Relaxed surfaces of CuCdSb (F-43m)

Miller indices refer to the conventional cell with roughly a = 6.4 Å. A slab's termination, or an adsorbate's site, needn't be the most stable one. Unless it was free, the lattice is the bulk crystal's, which may come from another functional.

A (210) slab (12 Cd, 12 Cu and 12 Sb atoms), relaxed in RPBE:
36
Lattice="6.459 0 0 0 14.4427 0 0 0 23.0456" pbc="T T F"
Cd 4.566 11.823 7.826
Cu 6.369 13.851 7.82
Sb 4.991 4.926 7.949
Sb 1.616 11.984 7.939
Cd 2.031 5.256 8.224
Cu 3.391 2.964 8.878
Cu 6.433 10.055 8.869
Cd 4.665 7.779 9.016
Sb 4.762 0.729 9.282
Cd 1.67 0.789 9.275
Sb 1.566 8.01 9.277
Cu 0.02 5.817 10.076
Cu 3.149 12.982 10.105
Sb 4.75 10.773 10.831
Sb 1.606 3.524 10.862
Cd 4.97 3.679 10.935
Cd 1.602 10.863 10.934
Cu 3.188 8.669 11.491
Cu 6.418 1.441 11.555
Cd 1.741 6.431 12.111
Cd 4.832 13.69 12.112
Sb 4.835 6.586 12.184
Sb 1.521 13.78 12.214
Cu 6.379 11.57 12.941
Cu 3.25 4.293 12.97
Sb 4.795 2.1 13.769
Cd 4.899 9.321 13.771
Sb 1.533 9.381 13.764
Cd 1.436 2.331 14.029
Cu 3.203 0.055 14.176
Cu 0.161 7.146 14.168
Cd 5.261 4.854 14.822
Sb 1.761 5.184 15.096
Sb 4.845 12.569 15.107
Cu 3.139 10.702 15.225
Cd 1.336 12.729 15.22

A (210) slab with H added as an adsorbate (12 Cd, 12 Cu, 1 H and 12 Sb atoms), relaxed in RPBE with the first 19 atoms held:
37
Lattice="6.459 0 0 0 14.4427 0 0 0 23.0456" pbc="T T F"
Cd 4.566 11.823 6.576
Cu 6.369 13.851 6.57
Sb 4.991 4.926 6.699
Sb 1.616 11.984 6.689
Cd 2.031 5.256 6.974
Cu 3.391 2.964 7.628
Cu 6.433 10.055 7.619
Cd 4.665 7.779 7.766
Sb 4.762 0.729 8.032
Cd 1.67 0.789 8.025
Sb 1.566 8.01 8.027
Cu 0.02 5.817 8.826
Cu 3.149 12.982 8.855
Sb 1.606 3.524 9.612
Sb 4.75 10.773 9.581
Cd 4.97 3.679 9.685
Cd 1.602 10.863 9.684
Cu 3.188 8.669 10.241
Cu 6.418 1.441 10.305
Cd 1.743 6.421 10.874
Sb 4.837 6.599 10.949
Sb 1.517 13.772 10.893
Cd 4.719 13.738 10.955
Cu 6.361 11.635 11.681
Cu 3.213 4.256 11.756
Sb 4.822 2.123 12.421
Sb 1.513 9.409 12.488
Cd 4.885 9.379 12.521
Cu 0.142 7.193 12.907
Cu 3.09 0.203 13.042
Cd 1.316 2.466 13.051
Cd 5.28 4.874 13.562
Sb 4.821 12.595 13.847
Sb 1.785 5.291 13.884
Cu 3.081 10.77 13.94
H 1.933 0.802 14.04
Cd 1.285 12.847 13.959

A (210) slab with H added as an adsorbate (12 Cd, 12 Cu, 1 H and 12 Sb atoms), relaxed in RPBE with the first 19 atoms held:
37
Lattice="6.459 0 0 0 14.4427 0 0 0 23.0456" pbc="T T F"
Cd 4.566 11.823 6.576
Cu 6.369 13.851 6.57
Sb 4.991 4.926 6.699
Sb 1.616 11.984 6.689
Cd 2.031 5.256 6.974
Cu 3.391 2.964 7.628
Cu 6.433 10.055 7.619
Cd 4.665 7.779 7.766
Sb 4.762 0.729 8.032
Cd 1.67 0.789 8.025
Sb 1.566 8.01 8.027
Cu 0.02 5.817 8.826
Cu 3.149 12.982 8.855
Sb 1.606 3.524 9.612
Sb 4.75 10.773 9.581
Cd 4.97 3.679 9.685
Cd 1.602 10.863 9.684
Cu 3.188 8.669 10.241
Cu 6.418 1.441 10.305
Cd 1.72 6.491 10.821
Cd 4.849 13.694 10.854
Sb 4.837 6.575 10.954
Sb 1.533 13.762 10.951
Cu 3.201 4.286 11.678
Cu 6.395 11.574 11.683
Sb 4.816 2.118 12.539
Sb 1.506 9.389 12.535
Cd 4.878 9.361 12.505
Cd 1.432 2.056 12.822
Cu 0.119 7.174 12.915
Cu 3.272 0.015 12.953
Cd 4.996 4.963 13.617
Sb 1.522 5.023 13.733
Sb 4.872 12.511 13.859
Cu 3.113 10.695 14.008
Cd 1.35 12.784 13.987
H 2.562 5.607 15.023

A (210) slab with O2H added as an adsorbate (12 Cd, 12 Cu, 1 H, 2 O and 12 Sb atoms), relaxed in RPBE with the first 19 atoms held:
39
Lattice="6.459 0 0 0 14.4427 0 0 0 23.0456" pbc="T T F"
Cd 4.566 11.823 6.576
Cu 6.369 13.851 6.57
Sb 4.991 4.926 6.699
Sb 1.616 11.984 6.689
Cd 2.031 5.256 6.974
Cu 3.391 2.964 7.628
Cu 6.433 10.055 7.619
Cd 4.665 7.779 7.766
Sb 4.762 0.729 8.032
Cd 1.67 0.789 8.025
Sb 1.566 8.01 8.027
Cu 0.02 5.817 8.826
Cu 3.149 12.982 8.855
Sb 1.606 3.524 9.612
Sb 4.75 10.773 9.581
Cd 4.97 3.679 9.685
Cd 1.602 10.863 9.684
Cu 3.188 8.669 10.241
Cu 6.418 1.441 10.305
Cd 1.723 6.428 10.877
Cd 4.838 13.676 10.865
Sb 4.812 6.594 10.955
Sb 1.547 13.786 10.977
Cu 6.42 11.596 11.706
Cu 3.185 4.264 11.778
Sb 4.759 2.12 12.388
Sb 1.503 9.364 12.484
Cd 4.866 9.391 12.551
Cu 3.292 0.002 12.947
Cd 1.203 2.558 12.922
Cu 0.097 7.189 12.904
Cd 5.314 4.832 13.534
Sb 4.841 12.453 13.848
Sb 1.764 5.346 13.891
Cu 3.015 10.721 13.988
Cd 1.258 12.802 14.07
O 1.802 0.729 14.284
H 3.147 1.225 15.592
O 2.173 1.175 15.67

A (210) slab with O2H added as an adsorbate (12 Cd, 12 Cu, 1 H, 2 O and 12 Sb atoms), relaxed in RPBE with the first 19 atoms held:
39
Lattice="6.459 0 0 0 14.4427 0 0 0 23.0456" pbc="T T F"
Cd 4.566 11.823 6.576
Cu 6.369 13.851 6.57
Sb 4.991 4.926 6.699
Sb 1.616 11.984 6.689
Cd 2.031 5.256 6.974
Cu 3.391 2.964 7.628
Cu 6.433 10.055 7.619
Cd 4.665 7.779 7.766
Sb 4.762 0.729 8.032
Cd 1.67 0.789 8.025
Sb 1.566 8.01 8.027
Cu 0.02 5.817 8.826
Cu 3.149 12.982 8.855
Sb 1.606 3.524 9.612
Sb 4.75 10.773 9.581
Cd 4.97 3.679 9.685
Cd 1.602 10.863 9.684
Cu 3.188 8.669 10.241
Cu 6.418 1.441 10.305
Cd 1.649 6.482 10.936
Sb 4.843 6.61 10.923
Sb 1.502 13.741 10.861
Cd 4.808 13.688 10.921
Cu 3.213 4.32 11.711
Cu 6.377 11.587 11.813
Sb 1.612 9.508 12.423
Sb 4.726 2.054 12.484
Cd 4.573 9.625 12.729
Cu 3.07 0.021 12.948
Cd 1.454 2.361 12.914
Cu 0.157 7.344 13.022
Cu 2.191 12.07 12.994
Cd 5.178 4.942 13.543
Sb 1.658 5.184 13.804
Sb 4.704 12.478 13.843
Cd 0.606 14.217 14.174
O 5.391 8.167 14.396
H 3.653 7.377 14.876
O 4.574 7.069 15.015

A (210) slab with H added as an adsorbate (12 Cd, 12 Cu, 1 H and 12 Sb atoms), relaxed in RPBE with the first 19 atoms held:
37
Lattice="6.459 0 0 0 14.4427 0 0 0 23.0456" pbc="T T F"
Cd 4.566 11.823 6.576
Cu 6.369 13.851 6.57
Sb 4.991 4.926 6.699
Sb 1.616 11.984 6.689
Cd 2.031 5.256 6.974
Cu 3.391 2.964 7.628
Cu 6.433 10.055 7.619
Cd 4.665 7.779 7.766
Sb 4.762 0.729 8.032
Cd 1.67 0.789 8.025
Sb 1.566 8.01 8.027
Cu 0.02 5.817 8.826
Cu 3.149 12.982 8.855
Sb 1.606 3.524 9.612
Sb 4.75 10.773 9.581
Cd 4.97 3.679 9.685
Cd 1.602 10.863 9.684
Cu 3.188 8.669 10.241
Cu 6.418 1.441 10.305
Sb 1.5 13.745 10.843
Sb 4.809 6.603 10.883
Cd 4.814 13.662 10.91
Cd 1.574 6.533 10.983
Cu 3.2 4.381 11.714
Cu 6.37 11.538 11.803
Sb 1.661 9.479 12.426
Sb 4.727 2.045 12.463
Cu 3.062 0.032 12.938
Cd 4.591 9.554 12.929
Cu 2.175 12.087 12.942
Cu 6.39 7.418 13.031
Cd 1.526 2.455 13.051
Cd 5.343 4.843 13.417
Sb 4.707 12.443 13.822
Sb 1.729 5.346 13.851
H 5.382 8.186 14.064
Cd 0.549 14.273 14.094

A (210) slab with H added as an adsorbate (12 Cd, 12 Cu, 1 H and 12 Sb atoms), relaxed in RPBE with the first 19 atoms held:
37
Lattice="6.459 0 0 0 14.4427 0 0 0 23.0456" pbc="T T F"
Cd 4.566 11.823 6.576
Cu 6.369 13.851 6.57
Sb 4.991 4.926 6.699
Sb 1.616 11.984 6.689
Cd 2.031 5.256 6.974
Cu 3.391 2.964 7.628
Cu 6.433 10.055 7.619
Cd 4.665 7.779 7.766
Sb 4.762 0.729 8.032
Cd 1.67 0.789 8.025
Sb 1.566 8.01 8.027
Cu 0.02 5.817 8.826
Cu 3.149 12.982 8.855
Sb 1.606 3.524 9.612
Sb 4.75 10.773 9.581
Cd 4.97 3.679 9.685
Cd 1.602 10.863 9.684
Cu 3.188 8.669 10.241
Cu 6.418 1.441 10.305
Cd 1.683 6.497 10.842
Sb 1.493 13.743 10.827
Sb 4.847 6.605 10.983
Cd 4.723 13.694 10.952
Cu 3.238 4.415 11.707
Cu 6.42 11.622 11.724
Sb 4.745 1.932 12.608
Cd 4.803 9.375 12.609
Sb 1.666 9.544 12.573
Cd 1.519 2.479 12.839
Cu 0.182 7.331 12.909
Cu 2.933 0.006 13.054
Cu 2.038 12.147 13.218
Cd 5.408 4.761 13.42
Sb 4.71 12.195 13.74
Sb 1.766 5.331 13.848
Cd 0.177 14.389 14.015
H 2.063 13.572 14.257

A (210) slab with H added as an adsorbate (12 Cd, 12 Cu, 1 H and 12 Sb atoms), relaxed in RPBE with the first 19 atoms held:
37
Lattice="6.459 0 0 0 14.4427 0 0 0 23.0456" pbc="T T F"
Cd 4.566 11.823 6.576
Cu 6.369 13.851 6.57
Sb 4.991 4.926 6.699
Sb 1.616 11.984 6.689
Cd 2.031 5.256 6.974
Cu 3.391 2.964 7.628
Cu 6.433 10.055 7.619
Cd 4.665 7.779 7.766
Sb 4.762 0.729 8.032
Cd 1.67 0.789 8.025
Sb 1.566 8.01 8.027
Cu 0.02 5.817 8.826
Cu 3.149 12.982 8.855
Sb 1.606 3.524 9.612
Sb 4.75 10.773 9.581
Cd 4.97 3.679 9.685
Cd 1.602 10.863 9.684
Cu 3.188 8.669 10.241
Cu 6.418 1.441 10.305
Cd 4.823 13.734 10.8
Cd 1.732 6.435 10.861
Sb 1.531 13.748 10.916
Sb 4.855 6.602 10.97
Cu 3.243 4.282 11.76
Cu 6.437 11.602 11.847
Sb 4.747 2.022 12.48
Cd 4.822 9.415 12.517
Sb 1.693 9.486 12.549
Cu 0.171 7.319 12.887
Cu 3.053 0.048 13.015
Cu 2.235 12.086 13.008
Cd 1.54 2.463 13.223
Cd 5.386 4.808 13.508
Sb 1.787 5.36 13.869
Sb 4.734 12.382 13.882
Cd 0.523 14.307 14.172
H 4.764 11.531 15.402

A (210) slab (12 Cd, 12 Cu and 12 Sb atoms), relaxed in RPBE with the first 19 atoms held:
36
Lattice="6.459 0 0 0 14.4427 0 0 0 23.0456" pbc="T T F"
Cd 4.566 11.823 6.576
Cu 6.369 13.851 6.57
Sb 4.991 4.926 6.699
Sb 1.616 11.984 6.689
Cd 2.031 5.256 6.974
Cu 3.391 2.964 7.628
Cu 6.433 10.055 7.619
Cd 4.665 7.779 7.766
Sb 4.762 0.729 8.032
Cd 1.67 0.789 8.025
Sb 1.566 8.01 8.027
Cu 0.02 5.817 8.826
Cu 3.149 12.982 8.855
Sb 1.606 3.524 9.612
Sb 4.75 10.773 9.581
Cd 4.97 3.679 9.685
Cd 1.602 10.863 9.684
Cu 3.188 8.669 10.241
Cu 6.418 1.441 10.305
Sb 1.508 13.757 10.846
Cd 1.713 6.452 10.863
Cd 4.795 13.676 10.917
Sb 4.846 6.623 10.965
Cu 3.232 4.312 11.748
Cu 6.396 11.595 11.771
Sb 4.739 2.016 12.486
Sb 1.67 9.483 12.519
Cd 4.779 9.44 12.624
Cu 0.147 7.325 12.895
Cu 3.057 0.012 12.972
Cu 2.151 12.092 12.978
Cd 1.516 2.419 13.064
Cd 5.366 4.814 13.454
Sb 4.68 12.336 13.807
Sb 1.742 5.328 13.857
Cd 0.486 14.23 14.091
